Relaxed surfaces of Hf2AlSi2 (P4/mbm)

Miller indices refer to the conventional cell with roughly a = 6.5 Å, c = 3.9 Å. A slab's termination, or an adsorbate's site, needn't be the most stable one. Unless it was free, the lattice is the bulk crystal's, which may come from another functional.

A (100) slab (8 Al, 16 Hf and 16 Si atoms), relaxed in r2SCAN with the first 18 atoms held:
40
Lattice="7.6248 0 0 3.8299 6.5931 0 0 0 28.2166" pbc="T T F"
Si 3.595 2.069 11.648
Si 9.322 5.366 11.648
Hf 8.547 2.725 11.949
Hf 6.65 6.022 11.949
Hf 5.684 1.077 12.963
Hf 3.786 4.374 12.963
Si 0.731 0.421 13.265
Si 6.459 3.717 13.265
Al 2.864 1.648 14.108
Al 8.591 4.945 14.108
Si 4.996 2.876 14.952
Si 10.723 6.172 14.952
Hf 7.669 2.22 15.253
Hf 5.771 5.516 15.253
Hf 4.805 0.571 16.267
Hf 2.907 3.868 16.267
Si 2.132 1.227 16.569
Si 7.86 4.524 16.569
Al 8.573 4.934 7.699
Si 10.89 6.268 8.274
Si 5.143 2.96 8.375
Hf 7.659 2.288 8.708
Hf 5.825 5.474 8.708
Hf 4.887 0.623 9.635
Hf 2.994 3.913 9.635
Si 2.18 1.255 9.889
Si 7.889 4.541 10.039
Al 0.03 0.017 10.784
Al 5.748 3.308 10.827
Al 5.707 3.285 17.39
Al 11.425 6.576 17.432
Si 3.566 2.052 18.178
Si 9.275 5.338 18.327
Hf 8.461 2.68 18.582
Hf 6.568 5.97 18.582
Hf 5.629 1.119 19.508
Hf 3.795 4.306 19.508
Si 6.311 3.633 19.841
Si 0.564 0.325 19.943
Al 2.882 1.659 20.517

A (100) slab (8 Al, 16 Hf and 16 Si atoms), relaxed in r2SCAN with the first 21 atoms held:
40
Lattice="7.6248 0 0 3.8299 6.5931 0 0 0 28.2166" pbc="T T F"
Al 8.573 4.934 6.449
Si 10.89 6.268 7.024
Si 5.143 2.96 7.125
Hf 7.659 2.288 7.458
Hf 5.825 5.474 7.458
Hf 4.887 0.623 8.385
Hf 2.994 3.913 8.385
Si 2.18 1.255 8.639
Si 7.889 4.541 8.789
Al 0.03 0.017 9.534
Al 5.748 3.308 9.577
Si 3.595 2.069 10.398
Si 9.322 5.366 10.398
Hf 8.547 2.725 10.699
Hf 6.65 6.022 10.699
Hf 5.684 1.077 11.713
Hf 3.786 4.374 11.713
Si 0.731 0.421 12.015
Si 6.459 3.717 12.015
Al 2.864 1.648 12.858
Al 8.591 4.945 12.858
Si 5.001 2.879 13.725
Si 10.758 6.192 13.722
Hf 7.718 2.268 13.976
Hf 5.838 5.534 13.976
Hf 4.9 0.586 15.124
Hf 2.968 3.942 15.124
Si 2.154 1.24 15.311
Si 7.93 4.564 15.359
Al 5.733 3.3 16.161
Al 11.444 6.587 16.214
Si 3.571 2.055 16.963
Si 9.274 5.338 17.179
Hf 8.464 2.665 17.342
Hf 6.556 5.98 17.342
Hf 5.63 1.136 18.31
Hf 3.81 4.297 18.31
Si 6.333 3.645 18.616
Si 0.57 0.328 18.722
Al 2.871 1.652 19.294

A (100) slab with H added as an adsorbate (8 Al, 1 H, 16 Hf and 16 Si atoms), relaxed in r2SCAN with the first 21 atoms held:
41
Lattice="-3.7949 6.5931 0 -7.6248 0 0 0 0 28.2166" pbc="T T F"
Al -6.677 4.934 6.449
Si -4.359 6.268 7.024
Si -2.481 2.96 7.125
Hf -7.59 2.288 7.458
Hf -9.424 5.474 7.458
Hf -2.738 0.623 8.385
Hf -4.631 3.913 8.385
Si -5.445 1.255 8.639
Si -7.361 4.541 8.789
Al -7.595 0.017 9.534
Al -9.502 3.308 9.577
Si -4.03 2.069 10.398
Si -5.927 5.366 10.398
Hf -6.702 2.725 10.699
Hf -8.6 6.022 10.699
Hf -1.941 1.077 11.713
Hf -3.839 4.374 11.713
Si -6.894 0.421 12.015
Si -8.791 3.717 12.015
Al -4.761 1.648 12.858
Al -6.659 4.945 12.858
Si -2.624 2.883 13.722
Si -4.488 6.189 13.727
Hf -7.527 2.275 13.96
Hf -9.401 5.538 13.972
Hf -2.752 0.584 15.106
Hf -4.66 3.926 15.138
Si -5.504 1.229 15.314
Si -7.333 4.547 15.358
Al -1.9 3.281 16.16
Al -3.831 6.588 16.224
Si -4.046 2.018 16.947
Si -5.993 5.368 17.157
Hf -8.734 5.955 17.305
Hf -6.81 2.664 17.368
Hf -3.883 4.236 18.328
Hf -2.02 1.141 18.359
Si -8.948 3.647 18.615
Si -7.099 0.276 18.736
H -5.523 3.092 19.018
Al -4.717 1.468 19.314

A (100) slab with H added as an adsorbate (8 Al, 1 H, 16 Hf and 16 Si atoms), relaxed in r2SCAN with the first 21 atoms held:
41
Lattice="-3.7949 6.5931 0 -7.6248 0 0 0 0 28.2166" pbc="T T F"
Al -6.677 4.934 6.449
Si -4.359 6.268 7.024
Si -2.481 2.96 7.125
Hf -7.59 2.288 7.458
Hf -9.424 5.474 7.458
Hf -2.738 0.623 8.385
Hf -4.631 3.913 8.385
Si -5.445 1.255 8.639
Si -7.361 4.541 8.789
Al -7.595 0.017 9.534
Al -9.502 3.308 9.577
Si -4.03 2.069 10.398
Si -5.927 5.366 10.398
Hf -6.702 2.725 10.699
Hf -8.6 6.022 10.699
Hf -1.941 1.077 11.713
Hf -3.839 4.374 11.713
Si -6.894 0.421 12.015
Si -8.791 3.717 12.015
Al -4.761 1.648 12.858
Al -6.659 4.945 12.858
Si -2.624 2.871 13.717
Si -4.498 6.191 13.72
Hf -7.527 2.267 13.985
Hf -9.419 5.527 13.981
Hf -2.732 0.591 15.14
Hf -4.682 3.908 15.08
Si -5.484 1.215 15.316
Si -7.34 4.562 15.347
Al -1.923 3.332 16.152
Al -3.788 6.537 16.209
Si -4.066 2.077 16.956
Si -5.958 5.302 17.153
Hf -6.839 2.643 17.264
Hf -8.677 5.956 17.353
Hf -1.976 1.11 18.257
Hf -3.84 4.263 18.366
Si -8.921 3.624 18.612
Si -7.059 0.303 18.725
Al -4.685 1.513 19.278
H -4.963 3.151 19.696

A (100) slab (8 Al, 16 Hf and 16 Si atoms), relaxed in r2SCAN with the first 21 atoms held:
40
Lattice="-3.7949 6.5931 0 -7.6248 0 0 0 0 28.2166" pbc="T T F"
Al -6.677 4.934 6.449
Si -4.359 6.268 7.024
Si -2.481 2.96 7.125
Hf -7.59 2.288 7.458
Hf -9.424 5.474 7.458
Hf -2.738 0.623 8.385
Hf -4.631 3.913 8.385
Si -5.445 1.255 8.639
Si -7.361 4.541 8.789
Al -7.595 0.017 9.534
Al -9.502 3.308 9.577
Si -4.03 2.069 10.398
Si -5.927 5.366 10.398
Hf -6.702 2.725 10.699
Hf -8.6 6.022 10.699
Hf -1.941 1.077 11.713
Hf -3.839 4.374 11.713
Si -6.894 0.421 12.015
Si -8.791 3.717 12.015
Al -4.761 1.648 12.858
Al -6.659 4.945 12.858
Si -2.625 2.879 13.719
Si -4.494 6.192 13.719
Hf -7.535 2.269 13.978
Hf -9.413 5.532 13.977
Hf -2.73 0.59 15.116
Hf -4.652 3.943 15.124
Si -5.473 1.24 15.309
Si -7.318 4.566 15.355
Al -0.015 0 16.212
Al -9.513 3.297 16.156
Si -4.054 2.054 16.96
Si -5.978 5.339 17.177
Hf -6.783 2.666 17.338
Hf -8.697 5.981 17.335
Hf -1.995 1.139 18.305
Hf -3.811 4.3 18.303
Si -8.913 3.648 18.612
Si -7.053 0.332 18.722
Al -4.754 1.655 19.294
